Relaxed structures from a DFT study of Cr on In's site in In2O3 (Ia-3)

They can include metastable forms and reference structures, such as a clean host or a free molecule. Learned potentials proposed many of the starting structures, and made any amorphous part.

A periodic cell (CrIn63O96, net moment 3 μB), relaxed in HSE06:
160
Lattice="0 -10.157 -10.157 0 -10.157 10.157 -10.157 0 10.157" pbc="T T T"
In -2.156 -10.179 -7.654
O -0.964 -11.581 -6.448
O -1.418 -8.816 -6.079
In -2.539 -12.351 -5.088
In -0.001 -10.157 -5.083
In 0 -5.078 -5.078
O -1.421 -13.892 -4.111
O -3.656 -8.814 -4.112
O -4.111 -11.578 -3.735
O -1.348 -11.128 -3.671
O -0.971 -6.502 -3.738
In -0.002 -12.699 -2.887
In -2.194 -15.245 -2.539
In -2.887 -10.159 -2.542
In -2.195 -5.079 -2.543
In -0.022 -17.811 -2.156
In -5.088 -12.696 -2.194
In 0.001 -7.617 -2.193
O -3.735 -14.268 -1.421
O -6.448 -11.121 -1.424
O -1.345 -9.19 -1.422
O -0.971 -13.828 -1.347
O -4.108 -8.741 -1.346
O -0.963 -3.666 -1.349
O -1.424 -16.605 -0.964
O -3.671 -11.505 -0.971
O -1.418 -6.424 -0.969
In 0 -15.24 -0.001
In -2.542 -13.044 -0.002
In -7.653 -12.313 -0.022
In -5.083 -10.158 0
In 0 -10.157 0
In -2.54 -7.964 -0.001
In -5.078 -5.078 0
In 0 -5.074 0.001
In -2.516 -2.862 -0.009
Cr 0 0 0
O -1.33 -1.29 0.872
O -3.646 -16.592 0.971
O -1.422 -11.502 0.967
O -6.491 -8.808 0.964
O -3.655 -6.419 0.971
O -0.872 -18.984 1.29
O -4.112 -13.814 1.343
O -6.079 -11.575 1.341
O -8.867 -11.029 1.33
O -0.967 -8.735 1.345
O -4.098 -3.647 1.339
O -1.346 -14.265 1.416
O -3.733 -9.188 1.418
O -6.428 -6.051 1.42
O -1.341 -4.078 1.418
In -0.001 -12.697 2.194
In -5.078 -7.614 2.195
In -2.884 -15.238 2.538
In -2.193 -10.156 2.54
In -7.295 -10.148 2.516
In -2.879 -5.069 2.535
In -5.088 -12.692 2.879
In -10.148 -7.641 2.862
In -5.076 -2.538 2.883
O -1.339 -16.215 3.647
O -3.722 -0.971 3.646
O -4.107 -16.655 3.736
O -6.421 -14.264 3.659
O -9.186 -13.803 3.722
O -0.969 -11.575 3.733
O -3.738 -11.127 3.655
O -8.808 -9.193 3.666
O -6.051 -8.737 3.729
O -4.104 -6.497 3.733
O -1.343 -6.044 3.656
O -6.424 -4.104 3.66
O -3.659 -13.89 4.104
O -6.51 -11.496 4.098
O -1.416 -8.811 4.108
O -8.737 -6.428 4.106
O -3.658 -3.736 4.108
In -2.535 -17.435 5.069
In -5.077 -15.234 5.08
In -7.619 -13.04 5.076
In -2.543 -12.352 5.078
In -5.078 -10.157 5.079
In -7.614 -7.962 5.079
In -2.538 -7.274 5.081
In -5.08 -5.08 5.077
In 0 -5.079 5.079
In -7.622 -2.879 5.088
In -5.078 0 5.079
O -6.498 -16.578 6.049
O -8.741 -11.503 6.049
O -1.419 -13.886 6.051
O -3.647 -8.818 6.059
O -6.497 -6.424 6.053
O -6.053 -13.817 6.424
O -4.106 -11.577 6.428
O -9.188 -8.739 6.424
O -0.971 -6.511 6.435
O -6.049 -3.659 6.421
O -6.435 -19.343 6.511
O -3.733 -16.21 6.497
O -8.814 -14.27 6.501
O -1.349 -11.121 6.491
O -6.419 -9.187 6.502
O -3.736 -6.05 6.498
O -8.818 -4.099 6.51
In -5.081 -17.776 7.274
In -0.009 -12.673 7.295
In -5.069 -7.622 7.278
In -7.278 -15.245 7.622
In -7.964 -10.158 7.617
In -2.862 -10.166 7.641
In -7.273 -5.076 7.619
In -5.079 -12.7 7.962
O -8.816 -16.236 8.739
O -3.729 -14.263 8.737
O -6.424 -11.126 8.739
O -8.811 -6.049 8.741
O -6.058 -16.667 8.818
O -9.19 -11.579 8.812
O -1.29 -9.285 8.827
O -4.078 -8.739 8.816
O -6.044 -6.501 8.814
O -9.285 -1.33 8.867
O -6.502 -13.894 9.186
O -3.666 -11.506 9.193
O -8.735 -8.812 9.19
O -6.511 -3.722 9.186
O -8.827 -19.024 9.285
In -7.641 -17.452 10.166
In -7.617 -12.35 10.158
In -5.074 -10.156 10.157
In -2.503 -8.001 10.179
In -7.615 -7.27 10.159
In -5.078 -5.079 10.157
O -8.739 -13.89 11.126
O -6.486 -8.81 11.128
O -8.733 -3.709 11.121
O -9.193 -16.648 11.506
O -6.049 -11.573 11.503
O -9.186 -6.487 11.504
O -8.812 -11.124 11.579
O -3.709 -9.193 11.581
O -6.422 -6.046 11.578
In -10.135 -2.503 12.313
In -5.069 -7.618 12.351
In -7.962 -15.235 12.7
In -7.27 -10.155 12.699
In -7.963 -5.069 12.696
In -10.155 -7.615 13.044
O -8.809 -9.186 13.828
O -9.186 -13.812 13.895
O -6.046 -8.736 13.892
O -6.5 -11.5 14.27
O -8.736 -6.422 14.268
In -10.156 -10.157 15.24
In -7.618 -7.963 15.245
O -8.739 -11.498 16.236
O -9.193 -8.733 16.605
In -8.001 -10.135 17.811

A periodic cell (CrIn63O96, charge +1, net moment 2 μB), relaxed in HSE06:
160
Lattice="0 -10.157 -10.157 0 -10.157 10.157 -10.157 0 10.157" pbc="T T T"
In -2.2 -10.157 -7.618
In -0.001 -7.618 -7.276
O -0.983 -11.58 -6.419
O -1.425 -8.82 -6.052
In -2.543 -12.359 -5.074
In -0.003 -10.158 -5.073
In -0.004 -5.088 -5.074
O -1.421 -13.894 -4.104
O -3.664 -8.815 -4.118
O -4.132 -11.572 -3.753
O -1.349 -11.133 -3.652
O -0.972 -6.504 -3.735
In -2.195 -15.236 -2.539
In -2.882 -10.153 -2.54
In -2.198 -5.079 -2.539
In -5.078 -12.698 -2.195
In 0 -7.613 -2.195
O -3.736 -14.266 -1.421
O -6.416 -11.131 -1.417
O -1.331 -9.183 -1.415
O -0.967 -13.809 -1.341
O -4.105 -8.738 -1.348
O -0.972 -3.653 -1.344
O -1.421 -16.577 -0.974
O -3.643 -11.501 -0.969
O -1.423 -6.419 -0.969
In -0.001 -15.228 -0.001
In -2.53 -13.039 0.004
In -7.615 -12.354 0
In -5.073 -10.157 0.003
In -2.538 -7.958 -0.004
In -0.004 -5.069 -0.005
In -2.537 -2.881 -0.003
O -3.671 -16.591 0.981
O -1.348 -11.501 0.974
O -6.496 -8.806 0.968
O -3.661 -6.418 0.973
O -1.425 -1.337 0.973
O -0.983 -18.891 1.341
O -4.112 -13.822 1.34
O -6.047 -11.575 1.345
O -0.955 -8.738 1.345
O -4.122 -3.638 1.332
O -1.347 -14.261 1.424
O -8.815 -11.126 1.416
O -3.718 -9.187 1.421
O -6.425 -6.035 1.428
O -1.35 -4.102 1.422
In -5.078 -7.615 2.196
In -0.001 -2.539 2.198
In -2.888 -15.241 2.538
In -7.274 -10.157 2.539
In -2.178 -10.157 2.539
In -2.888 -5.073 2.54
In -5.078 -12.699 2.882
In -5.086 -2.516 2.851
O -4.123 -16.676 3.746
O -1.35 -16.212 3.657
O -6.425 -14.279 3.65
O -9.187 -13.831 3.735
O -0.955 -11.576 3.733
O -3.718 -11.127 3.657
O -8.815 -9.188 3.662
O -6.047 -8.739 3.733
O -4.113 -6.492 3.739
O -1.347 -6.053 3.655
O -6.428 -4.037 3.656
O -3.764 -0.978 3.655
O -3.661 -13.896 4.106
O -6.496 -11.508 4.111
O -1.349 -8.813 4.104
O -8.73 -6.421 4.104
O -3.671 -3.723 4.097
In -7.641 -2.869 5.05
In -2.537 -17.433 5.081
In -5.079 -15.237 5.083
In -7.619 -13.045 5.079
In -2.538 -12.356 5.082
In -5.073 -10.157 5.075
In -7.615 -7.96 5.079
In -2.53 -7.275 5.075
In -5.078 -5.062 5.082
In -0.001 -5.086 5.079
O -6.499 -16.595 6.036
O -1.423 -13.895 6.048
O -3.643 -8.813 6.047
O -8.738 -11.506 6.069
O -6.498 -6.408 6.053
O -6.052 -13.819 6.426
O -4.105 -11.576 6.426
O -9.181 -8.74 6.431
O -0.967 -6.505 6.419
O -6.067 -3.623 6.4
O -6.414 -19.358 6.48
O -3.735 -16.208 6.5
O -8.815 -14.269 6.498
O -1.331 -11.13 6.493
O -6.416 -9.184 6.496
O -3.736 -6.048 6.5
O -8.818 -4.106 6.494
In -5.076 -17.774 7.271
In -10.153 -12.693 7.288
In 0 -12.701 7.273
In -5.078 -7.616 7.273
In -7.274 -15.236 7.618
In -7.952 -10.155 7.618
In -2.882 -10.161 7.619
In -7.284 -5.079 7.618
In -10.153 -17.778 7.947
In -5.076 -12.697 7.964
O -8.815 -16.202 8.738
O -3.735 -14.263 8.735
O -1.349 -9.182 8.73
O -8.818 -6.051 8.741
O -6.052 -16.652 8.809
O -6.414 -11.113 8.755
O -4.132 -8.742 8.831
O -6.067 -6.534 8.836
O -9.181 -1.417 8.804
O -9.173 -11.565 8.861
O -8.738 -18.965 9.166
O -6.499 -13.876 9.199
O -3.664 -11.499 9.196
O -8.71 -8.81 9.197
O -6.498 -3.749 9.182
In -7.619 -17.426 10.156
In -5.078 -15.234 10.153
In -7.592 -12.324 10.182
In -5.082 -10.166 10.18
In -0.003 -10.156 10.152
In -10.126 -10.133 10.173
In -2.543 -7.956 10.152
In -7.641 -7.288 10.185
In -5.078 -5.096 10.153
O -8.742 -13.842 11.139
O -8.73 -3.736 11.131
O -6.668 -8.972 11.336
O -9.187 -16.64 11.5
O -9.195 -6.488 11.499
O -6.094 -11.477 11.568
O -3.764 -9.179 11.581
O -6.428 -6.12 11.579
O -8.664 -11.029 11.702
In -10.143 -12.696 12.365
In -5.086 -7.641 12.384
In -7.962 -15.227 12.696
Cr -7.302 -10.157 12.696
In -7.962 -5.087 12.696
In -10.143 -7.618 13.027
O -8.664 -9.284 13.691
O -6.094 -8.837 13.825
O -9.195 -13.826 13.893
O -6.668 -11.342 14.057
O -8.742 -6.472 14.253
In -10.126 -10.181 15.219
In -5.082 -10.148 15.212
In -7.592 -7.99 15.21
O -8.71 -11.504 16.195
O -9.173 -8.749 16.532
In -7.952 -10.159 17.774

A periodic cell (CrIn63O96, charge +2, net moment 1 μB), relaxed in HSE06:
160
Lattice="0 -10.157 -10.157 0 -10.157 10.157 -10.157 0 10.157" pbc="T T T"
In -2.204 -10.158 -7.604
O -0.978 -11.574 -6.419
O -1.436 -8.811 -6.047
In -2.539 -12.358 -5.078
In -0.004 -10.159 -5.07
O -1.417 -13.891 -4.102
O -3.738 -8.809 -4.104
O -4.129 -11.574 -3.734
O -1.362 -11.128 -3.654
O -0.96 -6.483 -3.741
In -2.194 -15.235 -2.543
In -2.9 -10.157 -2.539
In -2.194 -5.079 -2.535
In -0.021 -17.784 -2.273
In -5.065 -12.721 -2.215
O -6.571 -11.028 -1.572
O -3.726 -14.265 -1.419
O -1.362 -9.186 -1.424
O -0.96 -13.831 -1.337
O -4.129 -8.74 -1.344
O -0.977 -3.654 -1.315
O -1.407 -16.595 -0.992
O -3.738 -11.504 -0.974
O -1.417 -6.423 -0.976
In -0.005 -15.262 0.005
In -5.076 -15.23 0.007
In -2.544 -13.042 0.001
In -7.657 -12.346 -0.006
In -0.004 -10.155 -0.009
In -5.095 -10.132 -0.002
In -2.539 -7.956 0
In -0.005 -5.087 0.012
In -2.557 -2.893 0.01
In -0.055 -0.077 -0.006
O -6.546 -8.813 0.942
O -3.652 -16.575 0.977
O -1.436 -11.502 0.969
O -3.658 -6.42 0.968
O -1.447 -1.361 0.987
O -0.937 -18.914 1.317
O -4.113 -13.806 1.34
O -6.075 -11.561 1.283
O -0.978 -8.74 1.34
O -4.111 -3.655 1.346
O -1.338 -14.267 1.424
O -8.836 -11.111 1.407
O -3.756 -9.181 1.415
O -6.41 -6.045 1.424
O -1.346 -4.112 1.427
In -5.077 -7.612 2.198
In -0.014 -2.553 2.211
In -2.883 -15.235 2.539
In -7.293 -10.154 2.542
In -2.204 -10.156 2.526
In -2.884 -5.078 2.539
In -5.083 -12.693 2.867
In -10.156 -7.62 2.886
In -0.014 -7.603 2.867
In -5.077 -2.544 2.881
O -3.726 -11.135 3.646
O -4.113 -16.665 3.739
O -1.339 -16.204 3.655
O -6.419 -14.267 3.659
O -9.18 -13.815 3.74
O -8.82 -9.178 3.665
O -6.054 -8.74 3.719
O -4.111 -6.501 3.733
O -1.346 -6.044 3.652
O -6.41 -4.112 3.655
O -3.756 -0.976 3.664
O -0.937 -11.557 3.762
O -3.652 -13.896 4.102
O -6.493 -11.504 4.083
O -1.447 -8.795 4.092
O -8.739 -6.397 4.107
O -3.658 -3.737 4.111
In -2.544 -17.429 5.078
In -5.076 -15.24 5.072
In -0.005 -15.208 5.073
In -7.612 -13.044 5.081
In -2.528 -12.363 5.067
In -5.068 -10.157 5.07
In -0.055 -10.079 5.085
In -7.62 -7.958 5.08
In -2.557 -7.264 5.069
In -5.071 -5.097 5.074
In -0.005 -5.07 5.067
In -7.562 -2.905 5.086
In -5.096 -0.025 5.081
O -8.737 -11.512 6.049
O -6.488 -16.642 6.064
O -1.407 -13.875 6.071
O -3.641 -8.823 6.056
O -6.513 -6.417 6.056
O -6.046 -13.833 6.419
O -4.07 -11.581 6.417
O -9.184 -8.741 6.424
O -0.977 -6.502 6.394
O -6.031 -3.681 6.421
O -3.726 -16.205 6.497
O -8.813 -14.291 6.517
O -1.266 -11.13 6.506
O -6.41 -9.188 6.494
O -3.737 -6.056 6.504
O -8.803 -3.965 6.504
O -6.571 -19.442 6.651
In -5.065 -17.75 7.294
In -10.155 -12.699 7.279
In -5.075 -7.62 7.282
In -0.021 -12.687 7.351
In -7.273 -15.249 7.614
In -7.955 -10.157 7.618
In -2.868 -10.157 7.618
In -7.273 -5.065 7.621
In -5.075 -12.694 7.953
In -10.155 -7.615 7.957
O -8.803 -16.349 8.732
O -3.737 -14.258 8.732
O -6.41 -11.126 8.742
O -1.266 -9.183 8.73
O -8.813 -6.023 8.719
O -8.391 -19.219 8.835
O -6.032 -16.632 8.815
O -9.184 -11.573 8.812
O -4.07 -8.733 8.819
O -6.046 -6.48 8.816
O -9.17 -1.363 8.797
O -6.513 -13.897 9.179
O -3.641 -11.491 9.18
O -8.737 -8.802 9.187
O -6.488 -3.671 9.172
In -7.562 -17.409 10.15
In -5.071 -15.217 10.162
In -7.62 -12.356 10.155
In -5.068 -10.157 10.166
In -2.528 -7.951 10.169
In -7.612 -7.27 10.155
O -8.739 -13.916 11.128
O -8.744 -3.729 11.13
O -6.493 -8.809 11.153
O -9.165 -16.7 11.475
O -6.055 -11.573 11.517
O -9.18 -6.499 11.496
O -8.82 -11.135 11.571
O -3.726 -9.178 11.589
O -6.419 -6.046 11.577
In -10.156 -12.694 12.35
In -5.083 -7.621 12.369
In -7.957 -15.235 12.696
In -7.293 -10.159 12.694
In -7.957 -5.078 12.696
O -8.836 -9.203 13.829
O -9.165 -13.771 13.918
O -6.075 -8.753 13.952
O -6.546 -11.501 14.293
O -8.744 -6.428 14.263
In -7.657 -7.968 15.242
O -8.391 -11.251 16.558
O -9.17 -8.793 16.596
Cr -7.833 -10.157 17.775

A periodic cell (CrIn63O96, charge +1, net moment 2 μB), relaxed in HSE06:
160
Lattice="0 -10.157 -10.157 0 -10.157 10.157 -10.157 0 10.157" pbc="T T T"
In -2.194 -10.162 -7.62
O -0.971 -11.576 -6.427
O -1.433 -8.813 -6.048
In -2.538 -12.356 -5.083
In -0.003 -10.158 -5.076
O -1.415 -13.896 -4.106
O -3.727 -8.813 -4.105
O -4.121 -11.577 -3.734
O -1.358 -11.128 -3.658
O -0.963 -6.492 -3.74
In -2.188 -15.242 -2.539
In -2.898 -10.157 -2.54
In -2.188 -5.073 -2.541
In -5.089 -12.696 -2.209
O -6.568 -11.029 -1.546
O -3.729 -14.261 -1.424
O -1.358 -9.187 -1.422
O -0.963 -13.822 -1.34
O -4.121 -8.738 -1.345
O -0.953 -3.638 -1.332
O -1.405 -16.591 -0.982
O -3.727 -11.501 -0.975
O -1.415 -6.418 -0.974
In -5.075 -15.228 0
In -2.546 -13.039 -0.004
In -7.64 -12.324 -0.026
In -0.003 -10.157 -0.004
In -5.107 -10.133 -0.017
In -2.538 -7.959 0.003
In -5.072 -5.069 0.004
In -2.539 -2.881 0.002
O -3.655 -16.577 0.973
O -1.433 -11.502 0.968
O -6.523 -8.811 0.959
O -3.653 -6.419 0.969
O -1.412 -1.342 0.96
O -0.944 -18.9 1.325
O -4.109 -13.81 1.341
O -6.06 -11.566 1.296
O -0.971 -8.738 1.347
O -4.104 -3.654 1.343
O -1.339 -14.267 1.421
O -8.819 -11.113 1.401
O -3.745 -9.184 1.414
O -6.415 -6.052 1.415
O -1.341 -4.107 1.421
In -5.076 -7.613 2.194
In 0 -2.54 2.192
In -2.881 -15.236 2.539
In -7.282 -10.155 2.538
In -2.194 -10.153 2.54
In -2.878 -5.079 2.539
In -5.08 -12.693 2.868
In -10.155 -7.617 2.883
In 0 -7.617 2.885
In -5.076 -2.544 2.883
O -4.109 -16.662 3.737
O -1.339 -16.205 3.656
O -6.418 -14.269 3.659
O -9.181 -13.82 3.73
O -3.727 -11.132 3.651
O -8.817 -9.183 3.661
O -6.051 -8.74 3.725
O -4.104 -6.504 3.734
O -1.341 -6.051 3.656
O -6.415 -4.106 3.663
O -3.745 -0.973 3.663
O -0.944 -11.571 3.752
O -3.655 -13.894 4.104
O -6.495 -11.506 4.087
O -1.413 -8.815 4.118
O -8.735 -6.408 4.103
O -3.653 -3.738 4.109
In -2.546 -17.432 5.082
In -5.075 -15.243 5.077
In -7.614 -13.046 5.077
In -2.533 -12.359 5.073
In -5.073 -10.158 5.073
In -7.618 -7.961 5.078
In -2.539 -7.276 5.075
In -5.072 -5.088 5.073
In -7.592 -2.869 5.107
In -5.107 -0.024 5.094
O -8.737 -11.509 6.046
O -6.491 -16.629 6.06
O -1.405 -13.881 6.059
O -3.651 -8.82 6.051
O -6.503 -6.421 6.052
O -6.046 -13.831 6.421
O -4.093 -11.581 6.418
O -9.186 -8.74 6.423
O -0.953 -6.519 6.41
O -6.038 -3.669 6.42
O -3.729 -16.211 6.501
O -8.808 -14.279 6.506
O -1.312 -11.135 6.501
O -6.418 -9.188 6.494
O -3.726 -6.056 6.499
O -8.805 -4.038 6.5
O -6.568 -19.442 6.623
In -5.089 -17.775 7.286
In -10.155 -12.699 7.274
In -5.075 -7.618 7.276
In -7.271 -15.244 7.617
In -7.959 -10.157 7.617
In -2.876 -10.157 7.617
In -7.271 -5.071 7.617
In -10.147 -17.798 7.929
In -5.075 -12.696 7.959
In -10.155 -7.615 7.96
O -8.805 -16.277 8.734
O -3.726 -14.259 8.735
O -6.418 -11.126 8.74
O -1.312 -9.179 8.733
O -8.808 -6.035 8.728
O -9.139 -1.321 8.746
O -6.038 -16.645 8.814
O -9.186 -11.575 8.811
O -4.093 -8.734 8.816
O -6.046 -6.483 8.813
O -8.565 -19.129 8.977
O -6.503 -13.893 9.183
O -3.651 -11.494 9.183
O -8.737 -8.806 9.189
O -6.491 -3.685 9.174
In -7.592 -17.446 10.128
In -10.155 -15.253 10.16
In -7.618 -12.354 10.157
In -5.073 -10.156 10.162
In -2.533 -7.956 10.161
In -7.614 -7.269 10.157
In -10.154 -5.077 10.161
O -8.735 -13.906 11.131
O -6.495 -8.808 11.148
O -8.734 -3.719 11.114
O -9.166 -16.692 11.477
O -6.052 -11.574 11.509
O -9.181 -6.495 11.504
O -8.817 -11.131 11.573
O -3.727 -9.182 11.583
O -6.418 -6.045 11.575
In -10.155 -12.698 12.351
In -5.08 -7.621 12.366
In -7.948 -15.236 12.696
In -7.282 -10.159 12.696
In -7.959 -5.079 12.696
O -8.819 -9.201 13.833
O -9.166 -13.78 13.914
O -6.06 -8.749 13.939
O -6.523 -11.504 14.275
O -8.734 -6.438 14.277
In -10.155 -15.219 15.231
In -10.154 -5.08 15.23
In -10.152 -10.148 15.258
In -7.64 -7.99 15.26
O -8.566 -11.342 16.414
O -9.139 -8.836 16.645
In -10.147 -12.673 17.463
Cr -7.931 -10.157 17.774
In -10.151 -10.166 20.29

A periodic cell (CrIn63O96, net moment 3 μB), relaxed in HSE06:
160
Lattice="0 -10.157 -10.157 0 -10.157 10.157 -10.157 0 10.157" pbc="T T T"
In -2.205 -10.157 -7.619
In -0.003 -7.62 -7.274
O -0.976 -11.579 -6.423
O -1.425 -8.819 -6.052
In -2.54 -12.358 -5.077
In -0.002 -10.16 -5.079
In -0.006 -5.083 -5.077
O -1.416 -13.894 -4.107
O -3.671 -8.824 -4.121
O -4.118 -11.583 -3.74
O -1.346 -11.131 -3.657
O -0.977 -6.504 -3.737
In -2.193 -15.235 -2.54
In -2.883 -10.154 -2.542
In -2.2 -5.078 -2.54
In -5.077 -12.7 -2.193
In -0.005 -7.62 -2.197
O -3.731 -14.264 -1.419
O -6.42 -11.126 -1.421
O -1.34 -9.19 -1.412
O -0.967 -13.813 -1.343
O -4.11 -8.736 -1.348
O -0.977 -3.652 -1.343
O -1.416 -16.577 -0.973
O -3.65 -11.502 -0.967
O -1.425 -6.42 -0.972
In -2.525 -13.036 0.006
In -7.618 -12.349 -0.001
In -5.074 -10.157 -0.001
In -2.534 -7.964 -0.002
In -0.006 -5.074 -0.003
In -2.548 -2.876 0.001
O -3.666 -16.582 0.972
O -1.375 -11.498 0.972
O -6.495 -8.811 0.967
O -3.659 -6.418 0.969
O -1.425 -1.338 0.972
O -0.976 -18.892 1.343
O -4.105 -13.813 1.343
O -6.047 -11.576 1.345
O -0.959 -8.735 1.345
O -4.131 -3.637 1.344
O -1.338 -14.258 1.426
O -8.814 -11.124 1.42
O -3.724 -9.188 1.42
O -6.425 -6.049 1.42
O -1.355 -4.101 1.419
In -5.075 -7.617 2.192
In -0.003 -2.537 2.194
In -2.887 -15.24 2.535
In -7.271 -10.157 2.538
In -2.178 -10.157 2.538
In -2.887 -5.074 2.542
In -5.075 -12.697 2.884
In -5.105 -2.518 2.882
O -4.131 -16.677 3.733
O -1.356 -16.213 3.658
O -6.425 -14.265 3.657
O -9.187 -13.819 3.733
O -0.959 -11.579 3.732
O -3.724 -11.126 3.657
O -8.814 -9.19 3.657
O -6.047 -8.738 3.732
O -4.105 -6.501 3.734
O -1.338 -6.055 3.651
O -6.423 -4.099 3.656
O -3.743 -0.983 3.661
O -3.659 -13.896 4.108
O -6.495 -11.503 4.11
O -1.375 -8.816 4.105
O -8.74 -6.427 4.107
O -3.666 -3.732 4.105
In -2.548 -17.438 5.076
In -5.082 -15.241 5.076
In -7.618 -13.044 5.079
In -2.534 -12.35 5.079
In -5.074 -10.156 5.077
In -7.618 -7.965 5.078
In -2.525 -7.278 5.07
In -5.078 -5.075 5.078
In -7.629 -2.875 5.064
O -6.499 -16.599 6.03
O -1.425 -13.894 6.049
O -3.65 -8.812 6.044
O -6.499 -6.421 6.047
O -8.736 -11.505 6.057
O -6.05 -13.821 6.43
O -4.11 -11.578 6.425
O -9.188 -8.74 6.419
O -0.967 -6.501 6.42
O -6.056 -3.65 6.416
O -6.421 -19.356 6.48
O -3.737 -16.209 6.496
O -8.812 -14.269 6.497
O -1.34 -11.124 6.489
O -6.42 -9.188 6.498
O -3.731 -6.05 6.495
O -8.818 -4.109 6.497
In -5.082 -17.781 7.263
In -10.152 -12.694 7.283
In -0.005 -12.694 7.274
In -5.077 -7.614 7.27
In -7.271 -15.235 7.617
In -7.962 -10.157 7.619
In -2.883 -10.159 7.618
In -7.28 -5.078 7.617
In -10.152 -17.777 7.951
In -5.082 -12.69 7.97
O -8.812 -16.202 8.737
O -3.737 -14.261 8.737
O -1.346 -9.183 8.733
O -8.818 -6.048 8.737
O -6.05 -16.65 8.804
O -9.177 -11.574 8.836
O -6.421 -11.115 8.753
O -4.118 -8.731 8.817
O -6.056 -6.507 8.818
O -9.188 -1.417 8.815
O -8.736 -18.966 9.177
O -6.499 -13.871 9.204
O -3.671 -11.49 9.198
O -8.736 -8.807 9.173
O -6.499 -3.736 9.187
In -7.618 -17.427 10.154
In -10.154 -15.228 10.16
In -5.082 -15.23 10.157
In -7.598 -12.315 10.195
In -0.002 -10.154 10.156
In -10.112 -10.143 10.186
In -5.102 -10.129 10.173
In -2.54 -7.955 10.154
In -7.629 -7.282 10.17
In -5.078 -5.082 10.155
O -8.728 -13.873 11.133
O -8.74 -3.73 11.127
O -6.609 -8.855 11.197
O -9.187 -16.652 11.501
O -9.193 -6.487 11.497
O -6.072 -11.453 11.583
O -8.71 -11.078 11.646
O -3.743 -9.174 11.573
O -6.423 -6.058 11.578
In -10.117 -12.675 12.355
In -5.105 -7.638 12.352
In -7.964 -15.236 12.698
Cr -7.235 -10.157 12.695
In -7.964 -5.078 12.692
In -10.117 -7.639 13.035
O -8.71 -9.236 13.745
O -6.072 -8.861 13.808
O -9.192 -13.827 13.894
O -6.609 -11.459 14.194
O -8.728 -6.441 14.258
In -10.112 -10.171 15.205
In -5.102 -10.185 15.218
In -7.598 -7.999 15.196
In -10.154 -5.086 15.23
O -8.736 -11.507 16.218
O -9.177 -8.74 16.555
In -7.962 -10.157 17.771
